Relaxed surfaces of LaBiO3 (R3c)

Miller indices refer to the conventional cell with roughly a = 6.3 Å, c = 15.4 Å. A slab's termination, or an adsorbate's site, needn't be the most stable one. Unless it was free, the lattice is the bulk crystal's, which may come from another functional.

A (01-12) slab (6 Bi, 6 La and 18 O atoms), relaxed in r2SCAN with the first 10 atoms held:
30
Lattice="6.1302 0 0 0 6.343 0 0 0 26.7695" pbc="T T F"
La 0.5 0 12.228
O 4.276 0.9 12.225
O 1.211 2.272 12.225
La 3.565 3.172 12.228
O 5.072 4.674 13.294
O 2.007 4.841 13.294
Bi 3.972 0 14.207
Bi 0.907 3.172 14.207
O 6.003 0.77 14.544
O 2.938 2.402 14.544
O 0.94 4.023 7.855
O 4.005 5.492 7.855
La 3.213 3.359 8.026
La 0.148 6.156 8.026
O 1.656 1.433 8.987
O 4.721 1.739 8.987
Bi 3.669 0.127 9.993
Bi 0.604 3.045 9.993
O 2.624 3.959 10.134
O 5.689 5.556 10.134
O 1.128 3.88 16.452
O 4.193 5.635 16.452
La 0.668 0.011 16.725
La 3.733 3.161 16.725
O 2.327 1.416 17.63
O 5.392 1.756 17.63
Bi 0.872 3.273 18.54
Bi 3.937 6.241 18.54
O 2.833 4.351 18.565
O 5.898 5.164 18.565

A (11-26) slab (12 Bi, 12 La and 36 O atoms), relaxed in r2SCAN with the first 22 atoms held:
60
Lattice="8.8212 0 0 4.2601 9.9949 0 0 0 27.2172" pbc="T T F"
O 7.036 0.733 11.626
O 3.769 8.14 11.706
La 4.908 6.265 12.629
La 9.319 6.265 12.629
O 9.286 8.645 12.649
O 3.92 1.324 12.728
O 2.625 5.306 13.097
O 0.616 0.364 13.2
Bi 7.322 9.379 13.306
Bi 11.732 9.379 13.306
O 8.33 4.183 13.649
O 7.036 6.771 13.569
La 5.059 2.308 14.572
La 9.469 2.308 14.572
O 5.026 4.689 14.591
O 3.92 7.362 14.671
O 7.186 1.349 15.04
O 9.437 6.402 15.143
Bi 3.061 5.422 15.248
Bi 7.472 5.422 15.248
O 2.776 2.815 15.512
O 4.07 0.227 15.591
O 8.042 5.734 7.82
La 9.086 4.181 8.964
O 3.958 9.206 8.957
La 4.825 4.159 9.162
Bi 7.513 7.163 9.262
O 6.855 3.082 9.473
O 9.393 8.159 9.543
Bi 11.95 7.464 9.634
O 3.647 2.071 9.834
O 2.457 4.613 9.782
O 4.984 6.347 9.798
La 4.867 0.178 10.621
La 0.662 0.261 10.673
O 8.118 5.59 10.656
O 9.246 2.648 10.867
O 6.927 9.218 11.169
Bi 2.845 3.217 11.505
O 4.88 4.042 11.518
Bi 7.226 3.01 11.561
La 5.165 8.42 16.426
O 0.762 0.762 16.451
O 8.564 3.387 16.582
La 9.393 8.386 16.561
O 7.215 7.281 17.049
Bi 7.621 1.463 17.143
O 5.249 2.452 17.072
Bi 3.148 1.584 17.301
O 11.663 8.935 17.328
O 4.182 6.359 17.646
La 5.138 4.313 18.404
La 9.451 4.52 18.429
O 10.041 6.727 18.37
O 8.363 9.424 18.48
O 2.835 3.55 18.615
O 5.337 8.649 18.817
Bi 11.95 7.627 18.95
O 7.253 4.48 19.112
Bi 7.24 7.838 19.133
